Relaxed structures from a DFT study of the gas-phase reaction Ru(chd)(CO)2 + cyclo[NHSiH2NHSiH2] → RuH(cyclo[NSiH2NHSiH2])(chd)(CO)2; second reactant: a molecular model of a silazane ring of two Si, surface modeled: silicon nitride, chd: 1,3-cyclohexadiene

They can include metastable forms and fragments. Learned potentials proposed many of the starting structures.

A free molecule (8 C, 14 H, 2 N, 2 O, 1 Ru and 2 Si atoms, singlet), relaxed in ωB97X-D3(BJ):
29
pbc="F F F"
Ru 0.378 0.532 -0.413
C -1.746 0.265 -0.313
H -2.31 0.687 0.52
C -1.148 -1.038 -0.248
H -1.142 -1.583 0.697
C -0.324 -1.425 -1.32
H 0.289 -2.318 -1.162
C -0.692 -1.107 -2.759
H 0.227 -1.029 -3.359
H -1.264 -1.955 -3.175
C -1.508 0.192 -2.842
H -2.569 -0.023 -3.054
H -1.145 0.831 -3.661
C -1.441 0.957 -1.527
H -1.732 2.011 -1.582
C 2.232 0.107 -0.762
O 3.296 -0.184 -1.033
C 0.618 2.325 0.203
O 0.744 3.395 0.57
H 0.658 1.096 -1.893
N 0.706 -0.06 1.593
Si -0.156 0.383 3.004
H -1.462 -0.318 3.233
H -0.474 1.838 3.134
N 1.161 -0.2 3.978
H 1.206 -0.538 4.922
Si 2 -0.677 2.527
H 2.275 -2.146 2.43
H 3.322 -0.015 2.297

The reactants' complex (8 C, 14 H, 2 N, 2 O, 1 Ru and 2 Si atoms, singlet), relaxed in ωB97X-D3(BJ):
29
pbc="F F F"
Ru 0.347 0.346 -0.942
C 0.881 0.827 1.086
H 1.729 0.32 1.55
C -0.414 0.22 1.076
H -0.586 -0.747 1.551
C -1.393 0.9 0.29
H -2.333 0.363 0.128
C -1.51 2.416 0.372
H -2.098 2.78 -0.485
H -2.088 2.684 1.274
C -0.12 3.075 0.399
H 0.014 3.668 1.321
H -0.006 3.782 -0.437
C 0.984 2.031 0.32
H 1.994 2.43 0.177
C 2.086 -0.021 -1.612
O 3.155 -0.199 -1.984
C -0.228 1.468 -2.421
O -0.596 2.122 -3.277
N 1.174 -2.636 0.734
H 2.15 -2.822 0.882
Si 0.394 -2.052 -0.733
H 1.042 -2.688 -1.912
H -0.521 -0.802 -1.752
N -1.019 -2.899 -0.164
H -1.985 -2.816 -0.42
Si -0.21 -3.552 1.212
H -0.018 -5.029 1.247
H -0.822 -3.17 2.519
